Relaxed structures: amorphous Zr50Ti42La8 oxide

A learned potential made each cell by melting and quenching, and DFT then relaxed it at 0 K.

A cell of the glass, with its volume free (La2O65Ti14Zr17), relaxed in r2SCAN+rVV10:
98
Lattice="10.6352 0 0 0 10.6352 0 0 0 10.6352" pbc="T T T"
Ti 10.158 5.44 0.031
Zr 4.19 4.25 0.13
O 6.004 6.45 0.075
O 5.828 10.562 0.207
Ti 7.149 5.11 0.513
Ti 6.197 1.727 0.634
O 4.405 2.176 0.667
Zr 2.409 7.707 0.716
O 0.867 9.001 0.688
Zr 2.36 1.788 0.759
Zr 6.099 8.446 0.913
O 0.934 6.266 0.956
Zr 9.9 2.357 1.055
O 2.427 3.872 1.086
O 8.8 6.554 1.076
Zr 9.526 8.657 1.087
O 4.022 8.832 1.488
O 10.154 4.391 1.698
O 5.068 4.807 1.779
O 7.712 9.32 1.862
O 7.65 4.548 2.207
O 9.951 10.548 2.151
O 2.656 0.625 2.338
O 0.875 2.25 2.289
O 6.503 1.681 2.356
Zr 1.492 4.856 2.563
O 2.819 6.441 2.582
O 5.903 7.251 2.728
O 8.868 2.134 2.752
O 9.862 7.787 2.978
Zr 9.008 5.9 3.097
Ti 0.798 0.457 3.319
Zr 3.852 9.975 3.308
Zr 8.139 0.137 3.37
Zr 4.57 5.686 3.425
Ti 7.365 3.024 3.53
O 5.907 9.988 3.661
O 2.984 4.102 3.874
O 1.674 9.622 3.873
O 5.916 4.062 4.168
O 0.124 5.324 4.17
O 4.129 1.081 4.62
Zr 6.416 8.136 4.592
O 4.086 8.43 4.612
O 10.007 0.254 4.656
O 8.504 4.139 4.679
O 7.941 6.625 4.706
O 7.424 1.609 4.754
O 1.394 1.654 4.865
Ti 2.992 2.479 4.854
O 8.038 9.378 4.872
O 5.362 6.303 5.281
La 10.321 8.453 5.294
Ti 9.983 4.682 5.849
Zr 6.758 4.965 5.831
La 5.988 0.607 6.16
O 1.936 7.919 6.269
Ti 3.753 8.39 6.412
Zr 10.591 1.139 6.478
O 5.877 8.694 6.537
O 3.155 2.939 6.578
O 0.124 3.312 6.666
O 5.878 3.352 6.715
O 10.43 6.292 6.742
O 8.473 4.852 7.043
O 0.252 9.906 7.221
O 3.77 9.985 7.289
O 8.62 8.01 7.499
O 3.778 6.913 7.588
O 8.929 1.335 7.686
Ti 4.464 3.137 7.832
Zr 1.589 6.823 7.934
O 1.235 1.411 8.042
O 1.865 4.887 7.963
O 6.654 6.514 8.045
Ti 8.856 6.28 8.151
Ti 7.027 8.433 8.285
O 6.872 10.341 8.305
O 5.081 1.538 8.414
Ti 1.296 3.279 8.529
O 4.837 4.671 8.803
Ti 4.921 6.543 8.964
Ti 8.367 0.476 9.131
O 10.434 6.641 9.216
O 2.026 8.353 9.231
Zr 0.968 10.208 9.221
Zr 4.502 10.399 9.194
O 2.91 2.97 9.379
O 5.172 8.435 9.384
O 8.431 5.162 9.73
O 9.618 9.946 9.75
O 0.08 3.758 9.89
O 2.822 0.153 10.089
O 7.657 8.375 10.051
O 3.444 6.263 10.245
O 0.559 1.25 10.541
O 8.144 1.59 10.6
O 6.366 3.564 10.573

A cell of the glass, with its volume free (La4O66Ti14Zr16), relaxed in r2SCAN+rVV10:
100
Lattice="10.8244 0 0 0 10.8244 0 0 0 10.8244" pbc="T T T"
Ti 9.151 0.186 0.168
O 0.17 6.057 0.237
O 0.678 3.25 0.253
O 8.05 3.517 0.405
O 3.696 4.635 0.351
O 3.398 7.989 0.397
Ti 1.682 4.871 0.6
O 0.084 0.63 0.667
O 7.929 0.982 1.103
O 8.665 6.725 1.242
O 6.058 9.908 1.211
O 2.807 1.402 1.276
O 6.03 6.087 1.264
O 9.132 9.515 1.448
O 5.492 2.344 1.518
O 0.869 8.586 1.672
Ti 7.291 2.822 1.824
Zr 1.048 2.06 1.988
O 1.833 6.215 2.023
Zr 4.702 0.47 2.083
O 10.17 4.635 2.061
O 2.139 3.777 2.233
Ti 2.699 8.024 2.151
Ti 7.313 6.367 2.445
Zr 10.545 6.637 2.379
O 3.384 9.766 2.408
Ti 7.438 9.835 2.424
Ti 10.486 9.71 2.82
O 7.388 4.454 2.857
O 4.014 6.84 2.965
O 7.08 8.201 3.137
O 0.968 0.102 3.175
O 8.459 2.29 3.275
O 6.421 0.296 3.382
Zr 2.731 5.101 3.644
O 0.264 2.716 3.743
Zr 9.295 4.153 3.8
O 4.51 4.258 3.784
O 8.894 6.224 3.769
O 8.911 10.319 3.84
O 3.762 1.129 3.899
O 10.498 8.247 3.922
O 2.286 8.328 4.087
O 0.692 5.76 4.275
Zr 2.525 10.408 4.567
Zr 7.817 1.021 4.842
Zr 4.472 7.59 4.759
Zr 4.464 2.755 4.999
O 6.441 2.429 5.193
O 2.432 3.589 5.297
O 4.372 9.545 5.317
O 6.195 6.982 5.4
Ti 0.835 2.617 5.519
La 8.434 8.141 5.471
O 9.714 3.3 5.639
O 3.139 6.34 5.601
Zr 1.119 7.285 5.59
O 1.422 0.961 5.653
O 6.999 10.182 5.973
O 1.904 9.308 6.333
O 8.935 5.783 6.571
O 4.643 1.152 6.665
O 10.532 8.14 6.719
O 4.924 3.842 6.762
Ti 5.305 10.302 6.797
O 8.138 1.527 6.852
O 9.772 10.386 7.089
Ti 9.419 4.261 7.252
O 0.641 3.128 7.371
La 6.443 5.759 7.395
O 1.062 6.117 7.39
Zr 6.242 2.382 7.548
Ti 0.62 9.632 7.552
O 7.695 3.812 7.701
La 2.882 4.608 7.729
O 7.512 7.992 7.759
Ti 8.486 0.248 8.09
O 4.675 9.468 8.291
O 6.518 0.433 8.391
O 4.582 6.009 8.723
O 1.049 0.306 8.753
O 1.188 8.527 9.046
O 10.071 4.26 9.075
Ti 0.636 6.764 9.096
Zr 0.524 2.307 9.198
O 2.542 2.666 9.335
O 5.452 2.894 9.327
O 9.379 1.27 9.356
O 9.667 7.126 9.367
Ti 7.933 7.748 9.432
O 7.488 5.911 9.626
O 2.045 5.67 9.717
O 8.157 9.819 9.756
Zr 5.837 9.995 9.886
O 6.128 8.021 10.154
O 4.386 0.377 10.637
Zr 9.092 5.136 10.64
Zr 4.698 6.503 10.628
La 2.139 10.153 10.615
Zr 4.094 2.678 10.684

A cell of the glass, with its volume free (La2O65Ti14Zr17), relaxed in r2SCAN+rVV10:
98
Lattice="10.443 0 0 0 10.443 0 0 0 10.443" pbc="T T T"
O 4.694 4.124 0.114
O 3.111 9.094 0.081
Ti 0.493 4.483 0.7
O 2.163 5.627 0.728
Ti 8.817 0.101 0.86
O 2.469 1.075 0.942
O 5.004 1.631 0.947
O 10.417 2.655 0.954
O 7.999 6.406 1.04
Zr 6.127 5.42 1.115
O 4.69 6.991 1.36
O 5.576 9.333 1.432
O 7.066 3.558 1.483
Zr 3.528 3 1.579
O 1.315 8.095 1.601
Ti 2.15 9.749 1.68
O 8.225 9.217 1.976
O 0.05 5.428 2.119
Ti 5.043 0.463 2.347
O 9.04 1.051 2.486
O 1.797 3.461 2.517
O 4.575 4.516 2.711
La 9.539 7.419 2.747
Ti 7.786 2.627 2.792
Ti 5.366 7.836 2.849
O 1.102 0.271 2.924
Ti 0.475 2.144 2.887
O 3.495 9.604 2.926
O 6.578 1.151 3.014
O 6.458 6.345 3.055
O 3.826 1.646 3.25
O 9.515 3.277 3.333
La 2.309 5.928 3.315
Ti 7.867 10.093 3.786
O 6.1 9.214 4.098
O 4.334 7.192 4.226
O 7.269 3.661 4.259
O 1.075 7.885 4.366
Zr 2.546 0.473 4.505
Zr 5.431 5.01 4.523
O 8.596 6.155 4.642
O 8.743 8.755 4.583
O 1.009 2.064 4.686
O 0.812 5.053 4.871
Zr 9.355 4.369 5.043
O 8.074 0.897 5.056
O 3.499 4.746 5.278
O 5.272 3.165 5.551
O 3.348 9.416 5.804
Zr 5.207 8.469 5.923
O 1.005 10.288 5.86
Ti 1.432 8.406 6.01
O 3.29 1.547 6.082
Zr 6.988 2.245 6.064
O 5.964 6.491 6.116
Zr 8.488 7.356 6.224
O 9.218 2.764 6.335
O 2.284 6.851 6.492
O 5.8 0.424 6.597
Ti 3.694 3.337 6.558
Ti 1.37 5.291 6.701
Zr 0.526 1.619 6.759
O 7.3 4.317 6.805
O 7.156 8.738 6.802
O 10.166 8.085 6.946
O 1.828 3.473 6.956
O 9.948 5.2 6.957
Zr 3.994 0.322 7.709
O 9.47 0.143 7.78
O 4.239 4.712 7.868
O 4.662 8.667 7.902
Zr 6.092 5.59 8.002
O 7.374 1.98 8.076
O 8.088 6.383 8.08
O 1.98 0.93 8.24
Zr 7.355 10.303 8.154
O 4.549 2.247 8.279
Zr 8.841 3.927 8.275
O 1.536 8.779 8.466
O 10.307 2.567 8.623
O 1.6 5.58 8.68
Ti 10.244 9.134 8.655
O 5.565 0.055 9.261
O 6.961 4.214 9.366
Ti 3.129 4.951 9.44
O 3.738 6.744 9.466
O 8.206 8.89 9.452
Zr 6.011 2.361 9.744
O 6.284 6.778 9.735
Ti 8.48 6.909 9.829
Zr 1.15 1.638 9.932
O 9.605 4.995 9.913
O 10.218 7.573 9.896
Zr 4.967 8.428 10.048
Zr 1.865 7.443 10.081
O 2.244 3.381 10.232
O 7.666 1.082 10.402
O 0.036 10.311 10.421

A cell of the glass, with its volume free (La2O65Ti14Zr17), relaxed in r2SCAN+rVV10:
98
Lattice="10.5306 0 0 0 10.5306 0 0 0 10.5306" pbc="T T T"
La 0.252 9.168 0.127
O 9.296 7.187 0.558
O 6.414 0.247 0.654
O 6.807 8.444 0.653
Ti 5.087 1.909 0.905
O 3.979 8.894 0.974
O 1.638 0.326 1.148
O 4.996 3.802 1.319
O 6.997 5.728 1.317
O 3.045 5.83 1.349
O 3.042 2.401 1.516
Ti 1.259 5.829 1.477
O 8.601 2.985 1.557
O 0.275 4.157 1.649
Zr 8.24 0.782 1.739
Ti 5.573 9.543 1.828
Zr 7.862 7.393 2.042
O 1.322 7.682 1.978
O 9.096 9.391 1.978
O 4.521 0.507 2.342
O 6.477 1.972 2.309
Ti 3.289 7.801 2.406
Zr 6.826 3.998 2.453
O 5.3 7.729 2.734
Zr 3.411 4.014 2.865
Zr 2.476 0.79 3.001
O 1.722 5.114 3.33
O 9.508 7.015 3.325
O 0.727 10.215 3.322
O 9.215 1.366 3.37
Zr 9.979 3.34 3.355
O 5.084 4.977 3.435
O 3.131 9.29 3.44
O 6.724 10.062 3.421
O 8.416 4.758 3.466
Ti 10.455 8.592 3.614
O 1.144 2.216 3.734
O 3.861 2.321 3.989
Zr 5.622 1.392 4.236
O 3.425 6.885 4.178
O 7.188 7.456 4.229
Ti 5.342 6.56 4.338
O 6.651 3.179 4.388
O 1.246 7.98 4.741
Zr 0.01 0.747 4.989
O 10.385 4.675 5.024
O 9.485 9.448 5.001
Zr 8.512 5.94 5.093
Ti 6.446 9.054 5.22
Zr 1.515 5.945 5.281
O 4.999 10.206 5.301
O 2.044 0.166 5.452
O 9.461 2.389 5.513
Zr 3.161 8.769 5.532
O 6.433 5.514 5.56
O 3.053 4.506 5.678
O 5.112 7.851 5.738
O 9.828 6.968 6.132
Ti 6.693 3.75 6.225
O 6.038 1.878 6.259
O 1.256 2.418 6.696
Ti 10.134 3.55 6.729
O 8.389 4.413 6.665
O 2.438 7.152 6.775
O 7.462 8.954 6.772
Zr 9.485 8.712 7.04
O 10.395 0.121 7.119
Ti 2.679 3.742 7.228
Ti 2.065 0.741 7.308
O 1.017 4.901 7.269
O 3.124 9.668 7.424
O 3.479 1.987 7.631
O 5.728 3.862 7.76
O 7.603 1.226 8.199
Zr 5.54 1.656 8.258
O 9.79 2.723 8.38
O 10.466 7.492 8.521
O 5.538 10.128 8.493
Ti 9.223 0.929 8.606
O 3.286 4.906 8.599
Zr 1.881 6.407 8.606
O 7.69 6.936 8.72
O 8.901 9.524 8.994
O 1.607 0.288 9.1
Zr 6.871 8.763 9.127
O 5.06 7.697 9.196
Zr 3.791 9.282 9.376
Ti 9.261 6.354 9.511
O 8.597 4.673 9.738
La 5.73 5.212 9.689
O 2.233 8.038 9.697
O 1.331 2.923 9.936
O 4.04 0.94 10.048
O 6.013 2.631 9.979
O 0.646 5.599 10.163
O 9.457 1.145 10.513
Ti 2.251 1.525 10.456
Zr 9.915 3.368 10.47

A cell of the glass, with its volume free (La4O66Ti14Zr16), relaxed in r2SCAN+rVV10:
100
Lattice="10.6092 0 0 0 10.6092 0 0 0 10.6092" pbc="T T T"
O 2.455 6.677 0.235
La 6.249 1.37 0.342
O 8.728 1.275 0.553
Zr 9.138 4.185 0.553
Ti 0.526 6.571 0.732
O 0.201 2.813 0.789
O 7.066 3.828 0.833
O 4.924 5.736 0.987
Ti 0.001 0.894 1.077
O 9.346 6.138 1.247
La 8.431 8.274 1.204
Zr 3.071 4.819 1.342
O 4.621 2.87 1.375
O 4.459 0.173 1.496
Ti 3.165 1.425 1.543
O 5.041 8.12 1.848
O 1.634 0.273 1.905
O 7.008 10.205 1.928
O 9.87 9.986 2.094
O 1.152 5.271 2.188
O 2.282 3.133 2.419
Ti 6.025 3.732 2.483
O 0.785 7.756 2.515
O 9.184 4.129 2.682
Ti 4.999 6.541 2.906
O 10.249 1.634 3.045
O 7.25 2.194 2.969
O 6.734 5.439 3.037
O 4.358 4.654 3.079
O 3.146 6.628 3.119
Zr 8.457 0.52 3.241
Zr 5.463 9.623 3.25
Zr 0.379 3.532 3.411
Zr 1.013 9.616 3.441
O 3.48 1.479 3.499
O 8.722 7.438 3.532
Ti 1.402 6.508 3.738
O 3.281 9.543 3.811
Ti 8.567 5.622 3.856
Ti 3.606 3.199 4.104
O 5.501 3.043 4.251
O 5.5 7.631 4.321
O 7.343 9.659 4.307
O 10.443 5.542 4.418
O 2.124 4.36 4.719
O 9.931 9.802 4.761
O 5.258 0.288 4.879
Ti 3.406 0.305 5.008
O 1.501 0.37 4.964
Ti 7.244 2.694 5.014
O 1.421 7.958 5.034
O 8.518 1.325 5.195
O 8.299 4.097 5.223
Zr 8.459 8.353 5.385
O 0.256 2.794 5.471
O 7.773 6.417 5.535
O 3.366 2.396 5.856
Zr 10.458 0.829 6.047
O 5.417 4.826 6.165
Zr 5.672 6.699 6.275
Ti 1.734 3.532 6.447
O 6.503 2.368 6.637
Ti 2.312 8.383 6.619
O 3.678 7.224 6.665
O 3.497 9.972 6.733
O 6.848 8.552 6.804
La 6.044 0.099 7.115
O 9.405 7.74 7.242
Zr 4.816 3.256 7.385
O 3.156 4.446 7.422
La 9.011 5.244 7.369
O 1.144 9.904 7.42
O 9.363 0.124 7.614
O 1.433 1.982 7.732
O 0.781 4.558 7.702
O 1.4 7.469 8.022
O 6.764 6.355 8.059
O 4.361 1.352 8.291
Zr 2.661 0.336 8.626
Zr 10.371 8.905 8.596
Zr 2.499 5.883 8.724
Ti 7.044 8.153 8.773
O 7.234 1.124 8.948
O 9.578 2.845 9.031
O 5.548 3.694 9.134
O 4.397 6.488 9.132
O 5.591 9.2 9.109
Ti 8.992 1.121 9.23
Zr 1.059 3.103 9.504
O 8.416 9.139 9.462
O 8.255 5.119 9.581
O 3.026 9.329 9.729
O 0.125 0.272 9.897
O 2.711 4.206 10.031
Zr 6.247 5.317 9.958
O 0.326 5.124 10.149
O 2.431 1.606 10.352
O 10.574 8.045 10.443
O 6.639 7.374 10.453
Zr 4.364 8.025 10.458
